Relaxed structures from a DFT study of an N vacancy near the interface of Si3N4 on the polar faces of Al0.25Ga0.75N

They can include metastable forms and reference structures, such as a clean host or a free molecule. Learned potentials proposed many of the starting structures, and made any amorphous part.

A periodic cell (Al40Ga110H42N291Si100, net moment 1 μB), relaxed in HSE06:
583
Lattice="11.0371 11.4701 0 -11.9201 11.4701 0 -0.3003 -0.2072 23.7841" pbc="T T T"
H -4.188 10.328 0.02
H 7.291 10.348 0.011
N 0.027 6.635 0.511
N -1.725 12.676 0.474
N 9.753 12.674 0.466
N -0.402 18.106 0.531
N -2.308 4.414 0.672
N -2.746 15.881 0.673
N -5.82 16.497 0.737
N 0.736 3.519 0.816
N 2.128 8.928 0.814
N -0.916 9.687 0.828
N -7.173 11.08 0.767
N 4.305 11.088 0.766
N -4.934 13.459 0.799
N 6.547 13.459 0.797
N -8.085 14.183 0.81
N 3.39 14.192 0.829
N 0.309 14.998 0.834
N 5.646 16.503 0.762
N 1.682 20.375 0.845
N -1.357 21.157 0.824
N -3.18 7.378 0.915
N -6.236 8.048 0.915
N 5.253 8.072 0.863
N -10.282 11.89 0.946
N -3.613 18.847 0.913
N -4.01 10.428 1.007
N 7.471 10.436 0.998
N 1.193 11.898 0.953
N 2.658 17.282 0.959
Ga -3.18 13.973 1.247
Ga 8.297 13.972 1.246
N 3.088 5.816 1.289
Ga 1.717 7.122 1.334
Ga -1.355 7.87 1.337
Al -2.23 10.978 1.322
Al 9.252 10.974 1.318
Ga -1.777 19.333 1.334
Al 0.395 1.667 1.353
Ga 2.539 3.998 1.434
Ga -0.539 4.873 1.392
Ga -3.649 5.578 1.441
Al 4.852 6.306 1.401
Al 0.834 10.208 1.426
Ga -5.384 11.752 1.427
Ga 6.096 11.756 1.427
Ga -8.556 12.358 1.439
Ga 2.92 12.374 1.437
Al -0.039 13.157 1.359
Ga -6.233 14.668 1.403
Ga 5.244 14.668 1.398
Ga -0.967 16.347 1.394
Ga -4.074 17.048 1.445
Ga 1.346 18.526 1.375
Al 0.397 21.664 1.423
Ga -4.495 8.639 1.548
Ga 7.001 8.648 1.535
Ga -7.579 9.334 1.499
Ga 3.907 9.347 1.491
Ga 2.137 15.571 1.458
Al 4.32 17.744 1.455
N -2.252 10.942 3.236
N 9.229 10.942 3.231
N 0.354 1.756 3.261
N -2.687 2.521 3.251
N -0.514 4.852 3.299
Al 3.062 5.845 3.3
N 4.883 6.366 3.323
N 1.707 7.146 3.349
N -1.375 7.843 3.293
N 0.864 10.08 3.329
N -0.088 13.231 3.273
N -3.136 13.993 3.253
N -0.96 16.321 3.306
N -1.817 19.316 3.291
N 0.42 21.552 3.328
N 2.557 4.034 3.389
N -3.653 5.553 3.363
N -6.654 6.336 3.374
N 6.957 8.627 3.436
N -7.582 9.331 3.422
N 3.897 9.325 3.408
N -5.398 11.687 3.373
N 6.084 11.682 3.371
N -8.429 12.44 3.383
N 3.05 12.431 3.381
N -6.273 14.81 3.355
N 5.218 14.798 3.355
N 2.131 15.53 3.403
N -4.097 17.022 3.365
N 1.29 18.588 3.37
N -4.53 8.621 3.453
Ga -0.931 9.651 3.934
Ga -10.236 11.923 3.923
Ga 1.244 11.922 3.921
Ga -1.828 12.719 3.944
Ga 9.655 12.715 3.945
Ga -4.933 13.498 3.935
Ga 6.555 13.49 3.932
Al 2.598 17.304 3.921
Ga -1.373 21.122 3.933
Ga 0.789 3.517 3.983
Ga -2.277 4.292 3.955
Ga -0.034 6.605 4.004
Ga -3.148 7.347 3.982
Al -6.264 8.086 4.017
Al 5.229 8.101 4.022
Al 2.145 8.859 4.011
Ga -4.029 10.444 3.974
Ga 7.456 10.443 3.973
Ga 4.344 11.15 4.039
Ga -7.139 11.155 4.041
Ga -8.026 14.241 4.018
Ga 3.46 14.231 3.99
Ga 0.358 14.996 3.966
Ga -2.722 15.764 3.956
Al -5.838 16.543 3.989
Al 5.646 16.532 3.976
Ga -0.476 18.082 3.993
Ga -3.59 18.82 3.978
Al 1.697 20.329 3.999
N 2.557 17.316 5.847
N -1.394 1.218 5.892
N 0.719 3.496 5.911
N -2.229 4.309 5.901
N -5.373 5.049 5.859
N 0.002 6.554 5.94
N -3.135 7.365 5.915
N -6.285 8.137 5.895
N 5.236 8.189 5.881
N 2.171 8.826 5.901
N -9.313 8.852 5.899
N -0.942 9.653 5.881
N -4.061 10.466 5.923
N 7.43 10.469 5.92
N -10.229 11.927 5.892
N 1.249 11.926 5.892
N -1.832 12.704 5.895
N -4.954 13.45 5.904
N 6.543 13.435 5.901
N 3.449 14.225 5.93
N -8.068 14.269 5.947
N 0.326 15.016 5.919
N -2.686 15.781 5.903
N -5.865 16.552 5.865
N -0.472 18.029 5.941
N -3.581 18.836 5.911
N -1.383 21.121 5.883
N -7.12 11.147 5.989
N 4.363 11.136 5.986
Ga -2.715 2.502 6.512
Ga 2.498 4.172 6.535
Al -0.484 4.796 6.526
Ga -3.604 5.562 6.499
Ga -6.706 6.326 6.515
Ga 4.627 6.381 6.492
Al 1.812 7.01 6.51
Ga -1.344 7.87 6.532
Ga -4.499 8.65 6.506
Ga 6.99 8.658 6.511
Al -7.585 9.375 6.525
Al 3.903 9.358 6.524
Ga 0.838 10.13 6.548
Ga -2.268 10.919 6.544
Ga 9.21 10.916 6.546
Al -5.381 11.698 6.534
Al 6.105 11.686 6.531
Ga -3.173 13.978 6.513
Ga 5.224 14.734 6.533
Ga -6.287 14.764 6.539
Ga 2.123 15.525 6.521
Al -0.948 16.274 6.523
Ga -4.084 17.044 6.498
Al 1.28 18.565 6.491
Ga -1.807 19.343 6.534
Ga 0.372 1.72 6.564
Ga -10.645 10.146 6.55
Ga 3.008 12.437 6.564
Ga -8.482 12.467 6.571
Ga -0.061 13.206 6.556
N -0.488 4.785 8.423
N -3.652 5.554 8.434
N 1.738 7.083 8.398
N -4.53 8.627 8.449
N -7.555 9.329 8.414
N 3.926 9.33 8.415
N -5.384 11.688 8.437
N 6.095 11.687 8.436
N -0.931 16.26 8.418
N -4.096 17.025 8.434
N 1.284 18.565 8.381
N 0.412 1.691 8.535
N -2.722 2.502 8.455
N 2.604 3.989 8.527
N -6.653 6.316 8.474
N 4.828 6.319 8.494
N -1.366 7.905 8.473
N 6.95 8.629 8.455
N -10.633 10.189 8.523
N 0.85 10.185 8.519
N -2.265 10.913 8.494
N 9.211 10.912 8.498
N -8.499 12.468 8.531
N 2.98 12.472 8.525
N -0.026 13.169 8.526
N -3.165 13.972 8.454
N -6.294 14.756 8.497
N 5.188 14.756 8.49
N 2.167 15.478 8.481
N -1.815 19.379 8.476
Ga -2.279 4.31 9.029
Ga -0.03 6.595 9.025
Ga -3.16 7.359 9.014
Al -6.254 8.09 9.027
Al 5.225 8.085 9.03
Ga -2.726 15.782 9.026
Al -5.82 16.509 9.049
Ga -0.481 18.072 9.025
Ga -3.608 18.829 9.018
Ga -1.394 1.233 9.113
Ga 0.842 3.507 9.142
Al -5.372 5.034 9.05
Ga 3.032 5.799 9.105
Ga 2.162 8.85 9.107
Ga -9.324 8.856 9.109
Ga -4.052 10.41 9.083
Ga 7.426 10.409 9.088
Ga -7.17 11.135 9.064
Ga 4.311 11.132 9.063
Ga -1.835 12.706 9.106
Ga -4.944 13.474 9.09
Ga 6.539 13.47 9.09
Al -8.026 14.225 9.112
Al 3.454 14.228 9.101
Ga 0.399 14.985 9.128
Ga 2.579 17.285 9.089
Ga -0.915 9.69 9.188
Al -10.204 11.922 9.173
Al 1.276 11.92 9.164
Ga -1.361 21.162 9.191
N -5.351 5 10.944
N -3.135 7.379 10.924
N -6.266 8.083 10.916
N 5.213 8.087 10.922
N -5.79 16.467 10.948
N -0.459 18.11 10.949
N -3.577 18.849 10.928
N -2.285 4.311 10.954
N -0.017 6.638 10.951
N -4.047 10.409 11.047
N -7.212 11.043 11.006
N 4.265 11.047 11.005
N -8.013 14.227 11.016
N 3.46 14.235 11.001
N -2.725 15.782 10.951
N 2.523 17.311 11.036
N -1.413 1.293 11.056
N 0.814 3.491 11.143
N 2.966 5.838 11.054
N -9.301 8.804 11.078
N 2.178 8.804 11.079
N 7.43 10.411 11.052
N -10.232 11.919 11.098
N 1.245 11.92 11.088
N -1.852 12.764 11.05
N -4.881 13.448 11.063
N 6.595 13.45 11.062
N 0.378 14.966 11.125
N -0.921 9.752 11.208
N -1.363 21.222 11.212
Ga -0.511 4.862 11.528
Ga -0.953 16.333 11.523
Al -2.694 2.578 11.578
Ga -3.617 5.618 11.58
Ga -6.696 6.27 11.556
Ga 4.785 6.27 11.557
Ga -1.379 7.896 11.601
Ga -4.494 8.593 11.562
Ga 6.983 8.594 11.566
Al -7.552 9.262 11.599
Al 3.926 9.263 11.601
Ga -5.454 11.636 11.59
Ga 6.023 11.637 11.592
Al -0.088 13.177 11.643
Al -3.134 14.048 11.575
Ga -6.248 14.698 11.63
Ga 5.226 14.698 11.626
Ga -4.06 17.087 11.581
Ga -1.823 19.367 11.603
Al 0.35 1.704 11.654
Al 1.67 7.068 11.677
Ga -2.346 11.025 11.749
Ga -8.442 12.433 11.71
Ga 3.034 12.435 11.702
Al 1.227 18.54 11.674
Ga 2.604 4.053 11.784
Ga 9.13 11.025 11.754
Ga 2.162 15.527 11.779
Ga -10.537 10.114 11.865
Ga 0.943 10.115 11.861
H 0.227 1.494 13.233
H -0.203 12.979 13.222
H -8.197 12.584 13.297
H 3.27 12.593 13.286
N -2.538 2.944 13.386
N -5.823 11.489 13.424
N 5.653 11.493 13.426
N -2.976 14.414 13.383
N -0.685 5.198 13.457
N -3.403 5.765 13.496
N -6.471 6.1 13.454
N 5.011 6.099 13.458
N -1.493 7.811 13.495
N -4.503 8.273 13.451
N 6.976 8.274 13.455
N -1.124 16.667 13.452
N -3.843 17.236 13.497
N 0.946 18.624 13.547
N -1.933 19.28 13.496
N 1.386 7.155 13.551
N -7.425 8.684 13.554
N 4.053 8.684 13.557
N 2.949 4.276 13.663
N -6.348 14.606 13.737
N 5.128 14.608 13.732
N 2.506 15.747 13.657
N -9.907 9.83 13.815
N 1.571 9.832 13.815
N -2.9 11.474 13.806
N 8.577 11.474 13.811
H -0.019 4.533 13.877
Si -2.328 4.564 13.93
H -7.218 9.617 13.943
H 4.26 9.617 13.947
H 6.099 14.861 13.945
Si -2.768 16.033 13.927
H -0.459 16.002 13.873
Si -3.088 7.407 14.005
Si -5.994 7.61 14.039
Si 5.485 7.61 14.041
H -5.378 14.86 13.952
Si -3.529 18.877 14.006
Si -0.22 6.838 14.114
Si -0.661 18.308 14.112
Si -7.371 16.12 14.216
Si 4.106 16.12 14.213
H 0.449 2.649 14.307
Si 2.378 8.346 14.313
H 0.009 14.119 14.303
Si 1.938 19.815 14.312
H -2.16 10.981 14.356
H 9.316 10.982 14.361
Si -6.313 12.82 14.449
Si -4.522 11.193 14.487
Si 6.954 11.194 14.489
Si 5.167 12.823 14.453
Si -3.079 13.195 14.565
Si 8.399 13.195 14.568
N 0.554 3.387 15.012
N 0.113 14.858 15.008
Si 2.174 3.904 15.126
Si -10.58 10.604 15.11
Si 0.897 10.605 15.11
N -4.658 12.858 15.149
Si 1.732 15.376 15.122
N 6.819 12.86 15.152
N -10.391 12.275 15.381
N 1.084 12.276 15.381
N -0.806 10.653 15.532
N -1.246 22.124 15.531
N -2.275 4.317 15.598
N -2.715 15.786 15.595
N -3.019 7.853 15.713
N -8.552 14.214 15.712
N 2.926 14.215 15.707
N -3.461 19.325 15.714
N -1.379 1.839 15.769
N -5.794 7.654 15.752
N 5.684 7.656 15.754
N -4.892 10.179 15.785
N 6.584 10.182 15.789
N -7.26 11.944 15.77
N 4.217 11.947 15.771
N -1.82 13.308 15.767
N -0.39 6.789 15.867
N -7.221 16.307 15.95
N 4.255 16.308 15.946
N -0.832 18.259 15.866
Si -0.863 3.46 16.026
N -8.674 8.048 16.005
N 2.803 8.049 16.007
Si -1.303 14.929 16.022
Si -0.095 0.811 16.133
Si -0.538 12.28 16.135
Si -8.894 12.652 16.143
Si 2.582 12.654 16.143
H -2.437 5.108 16.204
H -2.876 16.578 16.201
N 1.943 5.252 16.256
Si -4.448 8.59 16.286
Si 7.03 8.591 16.288
N 1.5 16.725 16.251
Si -1.677 7.583 16.746
Si -7.109 7.932 16.743
Si 4.368 7.934 16.745
N -10.197 10.024 16.749
N 1.281 10.025 16.749
Si -2.118 19.054 16.745
Si -6.211 10.867 16.772
Si 5.266 10.87 16.775
Si -7.388 14.817 16.842
Si 4.088 14.819 16.841
H -5.511 13.525 16.919
H 5.967 13.529 16.924
Si 0.487 5.752 17.004
Si 0.045 17.222 17.003
Si 3.437 5.396 17.055
Si -0.368 10.201 17.15
Si 2.993 16.869 17.052
Si -0.809 21.672 17.149
Si -8.971 9.162 17.442
Si 2.507 9.165 17.443
N -7.238 9.578 17.375
N 4.239 9.58 17.378
N -0.415 4.217 17.469
N -0.854 15.685 17.465
N -6.233 13.83 17.577
N 5.244 13.835 17.58
H -4.669 6.05 17.693
H -5.113 17.526 17.694
N -1.181 8.915 17.789
N -9.328 12.828 17.789
N 2.146 12.832 17.788
N -1.623 20.387 17.787
N -0.146 0.317 17.859
N -2.079 6.433 17.943
N -0.589 11.785 17.86
N -2.52 17.904 17.942
N 3.607 18.177 17.95
N 4.048 6.707 17.951
N -4.4 8.771 18.003
N 7.077 8.772 18.004
N -5.074 11.592 18.028
N 6.398 11.596 18.032
N 3.497 4.01 18.064
N 3.051 15.482 18.06
H -9.893 12.094 18.188
H 1.579 12.1 18.186
N 0.602 6.748 18.439
N 0.159 18.218 18.438
H -3.162 13.612 18.497
H 8.302 13.619 18.523
Si -3.549 5.996 18.648
Si -3.991 17.467 18.646
Si -4.111 10.362 18.727
Si 7.363 10.365 18.728
Si -9.249 14.204 18.793
Si 2.229 14.207 18.794
Si -1.417 3.894 18.907
Si -1.858 15.363 18.902
N -1.83 2.213 18.979
Si -6.012 12.749 19.002
Si 5.459 12.757 19.008
N -2.271 13.682 18.979
N -3.122 4.435 19.203
Si -0.912 6.518 19.225
N -9.371 8.847 19.181
N 2.108 8.849 19.183
N -3.566 15.902 19.189
Si -1.354 17.986 19.226
Si -1.118 0.687 19.271
Si -1.557 12.157 19.276
N -2.503 10.674 19.354
N 8.972 10.675 19.351
Si -1.371 9.3 19.487
Si -1.816 20.77 19.484
Si -4.981 8.129 19.563
Si 6.499 8.128 19.566
Si 4.273 6.285 19.666
Si 3.827 17.753 19.668
N 1.296 3.034 19.82
Si 1.602 7.27 19.78
N -6.94 11.409 19.803
N 4.535 11.411 19.811
N 0.857 14.505 19.825
Si 1.158 18.738 19.784
N -0.545 4.984 19.936
N -0.991 16.451 19.931
N -8.117 13.769 19.985
N 3.371 13.771 19.976
N -6.496 16.38 20.025
N 4.979 16.382 20.026
N 2.563 5.866 20.128
N -3.985 6.865 20.097
N -6.587 7.93 20.116
N 4.893 7.928 20.12
N 2.119 17.335 20.125
N -4.425 18.333 20.098
N -1.583 7.777 20.17
N -4.84 9.756 20.167
N 6.635 9.757 20.168
N -5.529 13.956 20.217
N 5.952 13.96 20.224
N -2.026 19.248 20.168
Si -4.378 4.06 20.292
Si -4.813 15.522 20.282
N -0.027 9.891 20.44
Si -9.763 10.063 20.419
Si 1.718 10.068 20.421
N -9.783 11.789 20.354
N 1.695 11.794 20.359
N -0.47 21.362 20.435
Si 1.129 4.663 20.461
Si 0.682 16.133 20.467
Si -6.696 9.743 20.646
Si 4.781 9.746 20.649
Si -8.15 12.201 20.645
Si -7.029 14.841 20.599
Si 4.45 14.844 20.61
Si 3.327 12.211 20.65
Si 1.127 1.599 20.896
Si 0.685 13.075 20.905
N -0.491 0.937 20.995
H -0.385 10.704 20.955
N -0.932 12.408 20.998
H -0.827 22.173 20.952
Si -2.794 7.377 21.313
H 0.153 8.228 21.348
Si -3.231 18.846 21.316
H -0.295 19.694 21.345
N 0.695 7.365 21.397
N 0.252 18.835 21.397
N -8.339 9.892 21.512
N 3.138 9.891 21.519
Si -4.218 10.091 21.765
Si 7.26 10.091 21.763
N -4.138 4.326 22.032
N -3.546 11.745 22.021
N 7.93 11.746 22.014
N -4.565 15.788 22.02
N 0.782 4.834 22.185
N -1.942 6.027 22.203
N -3.283 8.741 22.175
N 8.195 8.741 22.173
N 0.33 16.302 22.181
N -2.377 17.501 22.21
N -5.949 10.149 22.25
N 5.529 10.151 22.252
H -4.351 12.292 22.341
H 7.125 12.296 22.33
N -7.849 12.408 22.322
N 3.625 12.418 22.328
N -7.416 15.119 22.259
N 4.062 15.119 22.265
Si -1.671 1.252 22.371
N 1.665 2.299 22.385
N -1.376 3.036 22.372
H -6.019 6.144 22.39
H 5.462 6.132 22.381
Si -2.109 12.726 22.377
N 1.224 13.771 22.393
N -1.811 14.505 22.381
Si -0.183 6.238 22.469
Si -0.61 17.712 22.492
Si -2.531 4.406 22.683
Si -2.958 15.875 22.683
Si -7.427 10.826 22.801
Si 4.052 10.837 22.8
Si -6.141 16.211 22.767
Si 5.315 16.225 22.791
Si 0.356 3.346 22.875
Si -8.497 13.875 22.873
Si 2.977 13.888 22.893
Si -0.073 14.822 22.895
H 5.001 7.968 23.632
H 1.896 8.74 23.578
H -1.266 9.464 23.59
H 1.451 20.156 23.61
H -1.703 20.932 23.586
H -3.535 7.34 23.69
H -6.506 7.892 23.68
H -3.962 18.798 23.687
